Relaxed structures: Fm-3m LiCl(100) on Pbcn MgNb2O6(110)

6 cells of LiCl(100) on 1 of MgNb2O6(110), with [001] along [001]; the film is strained by +0.1% and −1.3% in the plane and +0.7% along its normal. The learned potential PET-MAD placed the film on the substrate, for up to three pairs of terminations. DFT then relaxed up to 6 Å on each side of the interface, with the rest of the substrate held and the rest of the film rigid, and the same atoms of each slab alone.

The interface (48 Cl, 48 Li, 16 Mg, 32 Nb and 96 O atoms), relaxed in r2SCAN+rVV10:
240
Lattice="5.0143 0 0 0 15.2552 0 0 0 53.76" pbc="T T F"
O 2.719 7.201 6.549
O 4.798 14.829 6.553
O 2.227 4.465 7.309
O 0.282 12.093 7.304
O 2.836 1.592 7.43
O 4.68 9.217 7.431
Mg 1.293 0.384 7.527
Nb 3.44 5.854 7.495
Mg 1.21 8.012 7.525
Nb 4.08 13.479 7.496
O 0.294 6.285 7.832
O 2.212 13.914 7.832
O 4.566 3.9 8.392
O 2.956 11.528 8.386
Nb 3.636 2.23 8.875
Nb 3.883 9.858 8.876
O 0.297 1.298 8.993
O 2.208 8.926 8.992
Nb 1.12 4.806 9.085
Nb 1.387 12.434 9.084
O 2.741 6.151 9.21
O 4.78 13.774 9.211
O 2.072 3.257 9.746
O 0.435 10.887 9.744
O 2.79 0.79 10.083
O 4.729 8.421 10.086
O 0.438 5.556 10.608
O 2.07 13.183 10.607
Nb 1.197 1.511 10.905
Mg 3.782 6.717 10.878
Nb 1.309 9.139 10.905
Mg 3.74 14.344 10.877
O 4.579 2.722 11.01
O 2.942 10.354 11.008
O 0.429 0.021 11.555
O 2.079 7.651 11.555
O 2.961 5.082 11.899
O 4.561 12.709 11.9
O 2.104 2.35 12.403
O 0.403 9.977 12.403
Nb 3.751 3.592 12.528
Nb 3.771 11.22 12.528
Mg 1.254 6.005 12.575
Mg 1.254 13.633 12.575
O 4.572 7.154 12.72
O 2.949 14.782 12.72
O 0.36 4.271 13.284
O 2.147 11.899 13.284
O 4.611 1.827 13.705
O 2.911 9.454 13.705
Nb 3.751 0.152 14.21
Nb 3.771 7.779 14.21
O 2.147 6.766 14.286
O 0.36 14.394 14.286
O 2.867 3.824 14.397
O 4.654 11.452 14.397
Nb 1.244 2.811 14.474
Nb 1.264 10.439 14.474
O 2.104 1.136 14.978
O 0.403 8.764 14.978
O 4.654 6.319 15.399
O 2.867 13.947 15.399
O 0.442 3.436 15.963
O 2.065 11.064 15.963
Mg 3.761 4.586 16.109
Mg 3.761 12.213 16.109
Nb 1.264 6.998 16.155
Nb 1.244 14.626 16.155
O 4.611 0.613 16.281
O 2.911 8.241 16.281
O 2.065 5.516 16.799
O 0.442 13.144 16.799
O 2.949 2.956 17.16
O 4.572 10.584 17.16
O 2.104 0.232 17.678
O 0.403 7.859 17.678
Nb 3.751 1.474 17.803
Mg 1.254 3.887 17.849
Nb 3.771 9.102 17.803
Mg 1.254 11.514 17.849
O 4.572 5.036 17.995
O 2.949 12.664 17.995
O 0.36 2.153 18.559
O 2.147 9.781 18.559
O 2.911 7.336 18.98
O 4.611 14.964 18.98
Nb 3.771 5.661 19.485
Nb 3.751 13.289 19.485
O 2.147 4.648 19.561
O 0.36 12.276 19.561
Nb 1.244 0.693 19.749
O 2.867 1.706 19.672
Nb 1.264 8.321 19.749
O 4.654 9.334 19.672
O 0.403 6.646 20.253
O 2.104 14.273 20.253
O 4.654 4.201 20.674
O 2.867 11.829 20.674
O 0.442 1.318 21.238
O 2.065 8.946 21.238
Mg 3.761 2.467 21.384
Nb 1.264 4.88 21.43
Mg 3.761 10.095 21.384
Nb 1.244 12.508 21.43
O 2.911 6.123 21.556
O 4.611 13.75 21.556
O 2.067 3.401 22.057
O 0.454 11.018 22.057
O 2.946 0.822 22.431
O 4.574 8.441 22.422
O 0.41 5.742 22.964
O 2.091 13.372 22.958
Mg 1.248 1.762 23.111
Nb 3.782 6.963 23.078
Mg 1.271 9.374 23.082
Nb 3.727 14.589 23.076
O 4.602 2.912 23.301
O 2.951 10.543 23.304
O 0.332 0.034 23.858
O 2.171 7.669 23.873
O 2.918 5.222 24.23
O 4.595 12.828 24.186
O 2.232 2.45 24.776
Nb 3.839 3.607 24.811
O 0.27 9.986 24.754
Nb 3.65 11.261 24.827
O 4.648 7.172 24.985
Nb 1.185 13.856 25.044
O 2.841 14.817 24.991
Nb 1.295 6.211 25.055
O 2.065 12.164 25.523
O 0.469 4.546 25.572
O 4.771 2.13 26
O 2.793 9.769 26.041
Nb 0.966 10.278 26.478
O 0.288 14.372 26.501
Mg 3.858 0.454 26.601
Nb 1.507 2.718 26.591
O 2.028 6.825 26.584
Mg 3.641 7.993 26.562
O 4.729 11.665 26.618
O 2.994 3.941 26.665
O 2.181 1.223 27.312
O 0.143 8.941 27.355
Li 4.848 13.084 27.989
Li 3.795 4.109 28.375
Li 1.728 6.499 28.501
Cl 2.4 13.419 28.594
Cl 4.285 6.391 28.703
Cl 1.201 3.782 28.88
Li 1.992 0.505 29.133
Cl 4.564 0.809 29.095
Cl 2.343 8.948 29.267
Li 4.815 8.907 29.325
Cl 4.913 11.27 29.589
Li 2.468 11.347 29.697
Li 4.603 1.036 31.612
Cl 2.099 1.053 31.669
Cl 2.102 6.102 31.729
Li 2.206 8.623 31.842
Cl 4.559 3.599 31.855
Li 4.609 6.088 31.918
Cl 4.709 8.612 31.854
Cl 4.672 13.812 31.938
Li 2.054 3.599 31.962
Cl 2.243 11.261 32.006
Li 4.757 11.348 31.972
Li 2.17 13.817 32.013
Li 2.149 1.057 34.432
Cl 4.656 1.057 34.432
Cl 2.149 3.6 34.432
Li 4.656 3.6 34.432
Li 2.149 6.142 34.432
Cl 4.656 6.142 34.432
Cl 2.149 8.685 34.432
Li 4.656 8.685 34.432
Li 2.149 11.227 34.432
Cl 4.656 11.227 34.432
Cl 2.149 13.77 34.432
Li 4.656 13.77 34.432
Cl 2.149 1.057 36.99
Li 4.656 1.057 36.99
Li 2.149 3.6 36.99
Cl 4.656 3.6 36.99
Cl 2.149 6.142 36.99
Li 4.656 6.142 36.99
Li 2.149 8.685 36.99
Cl 4.656 8.685 36.99
Cl 2.149 11.227 36.99
Li 4.656 11.227 36.99
Li 2.149 13.77 36.99
Cl 4.656 13.77 36.99
Li 2.149 1.057 39.549
Cl 4.656 1.057 39.549
Cl 2.149 3.6 39.549
Li 4.656 3.6 39.549
Li 2.149 6.142 39.549
Cl 4.656 6.142 39.549
Cl 2.149 8.685 39.549
Li 4.656 8.685 39.549
Li 2.149 11.227 39.549
Cl 4.656 11.227 39.549
Cl 2.149 13.77 39.549
Li 4.656 13.77 39.549
Cl 2.149 1.057 42.107
Li 4.656 1.057 42.107
Li 2.149 3.6 42.107
Cl 4.656 3.6 42.107
Cl 2.149 6.142 42.107
Li 4.656 6.142 42.107
Li 2.149 8.685 42.107
Cl 4.656 8.685 42.107
Cl 2.149 11.227 42.107
Li 4.656 11.227 42.107
Li 2.149 13.77 42.107
Cl 4.656 13.77 42.107
Cl 4.656 1.056 44.637
Cl 2.149 3.598 44.637
Cl 4.656 6.141 44.637
Cl 2.149 8.683 44.637
Cl 4.656 11.226 44.637
Cl 2.149 13.768 44.637
Li 2.156 1.063 44.703
Li 4.664 3.606 44.703
Li 2.156 6.148 44.703
Li 4.664 8.691 44.703
Li 2.156 11.233 44.703
Li 4.664 13.776 44.703
Li 4.658 1.061 47.074
Li 2.151 3.604 47.074
Li 4.658 6.146 47.074
Li 2.151 8.689 47.074
Li 4.658 11.231 47.074
Li 2.151 13.774 47.074
Cl 2.151 1.056 47.252
Cl 4.658 3.599 47.252
Cl 2.151 6.141 47.252
Cl 4.658 8.684 47.252
Cl 2.151 11.227 47.252
Cl 4.658 13.769 47.252

The strained slab of Fm-3m LiCl(100) alone (48 Cl and 48 Li atoms), relaxed in r2SCAN+rVV10:
96
Lattice="5.0143 0 0 0 15.2552 0 0 0 32" pbc="T T F"
Cl 4.651 1.056 7.02
Cl 2.142 3.595 7.018
Cl 4.65 6.14 7.023
Cl 2.143 8.683 7.021
Cl 4.651 11.225 7.015
Cl 2.144 13.772 7.019
Li 2.145 1.062 7.202
Li 4.651 3.603 7.204
Li 2.142 6.141 7.21
Li 4.651 8.684 7.207
Li 2.147 11.228 7.203
Li 4.651 13.766 7.205
Li 2.142 13.783 9.546
Cl 2.144 1.05 9.633
Li 4.651 1.055 9.555
Li 2.143 3.6 9.556
Cl 4.65 3.594 9.634
Cl 2.142 6.137 9.634
Li 4.653 6.138 9.557
Li 2.141 8.692 9.557
Cl 4.65 8.682 9.635
Cl 2.143 11.228 9.632
Li 4.65 11.228 9.557
Cl 4.651 13.768 9.632
Li 2.143 1.055 12.166
Cl 4.65 1.055 12.166
Cl 2.143 3.598 12.166
Li 4.65 3.598 12.166
Li 2.143 6.14 12.166
Cl 4.65 6.14 12.166
Cl 2.143 8.683 12.166
Li 4.65 8.683 12.166
Li 2.143 11.225 12.166
Cl 4.65 11.225 12.166
Cl 2.143 13.768 12.166
Li 4.65 13.768 12.166
Cl 2.143 1.055 14.724
Li 4.65 1.055 14.724
Li 2.143 3.598 14.724
Cl 4.65 3.598 14.724
Cl 2.143 6.14 14.724
Li 4.65 6.14 14.724
Li 2.143 8.683 14.724
Cl 4.65 8.683 14.724
Cl 2.143 11.225 14.724
Li 4.65 11.225 14.724
Li 2.143 13.768 14.724
Cl 4.65 13.768 14.724
Li 2.143 1.055 17.282
Cl 4.65 1.055 17.282
Cl 2.143 3.598 17.282
Li 4.65 3.598 17.282
Li 2.143 6.14 17.282
Cl 4.65 6.14 17.282
Cl 2.143 8.683 17.282
Li 4.65 8.683 17.282
Li 2.143 11.225 17.282
Cl 4.65 11.225 17.282
Cl 2.143 13.768 17.282
Li 4.65 13.768 17.282
Cl 2.143 1.055 19.84
Li 4.65 1.055 19.84
Li 2.143 3.598 19.84
Cl 4.65 3.598 19.84
Cl 2.143 6.14 19.84
Li 4.65 6.14 19.84
Li 2.143 8.683 19.84
Cl 4.65 8.683 19.84
Cl 2.143 11.225 19.84
Li 4.65 11.225 19.84
Li 2.143 13.768 19.84
Cl 4.65 13.768 19.84
Li 2.15 1.061 22.436
Cl 4.65 1.054 22.37
Cl 2.143 3.596 22.37
Li 4.657 3.604 22.436
Li 2.15 6.146 22.436
Cl 4.65 6.139 22.37
Cl 2.143 8.681 22.37
Li 4.657 8.689 22.436
Li 2.15 11.231 22.436
Cl 4.65 11.224 22.37
Cl 2.143 13.766 22.37
Li 4.657 13.774 22.436
Li 4.652 1.059 24.808
Li 2.145 3.602 24.808
Li 4.652 6.144 24.808
Li 2.145 8.687 24.808
Li 4.652 11.229 24.808
Li 2.145 13.772 24.808
Cl 2.145 1.054 24.985
Cl 4.652 3.597 24.985
Cl 2.145 6.139 24.985
Cl 4.652 8.682 24.985
Cl 2.145 11.225 24.985
Cl 4.652 13.767 24.985
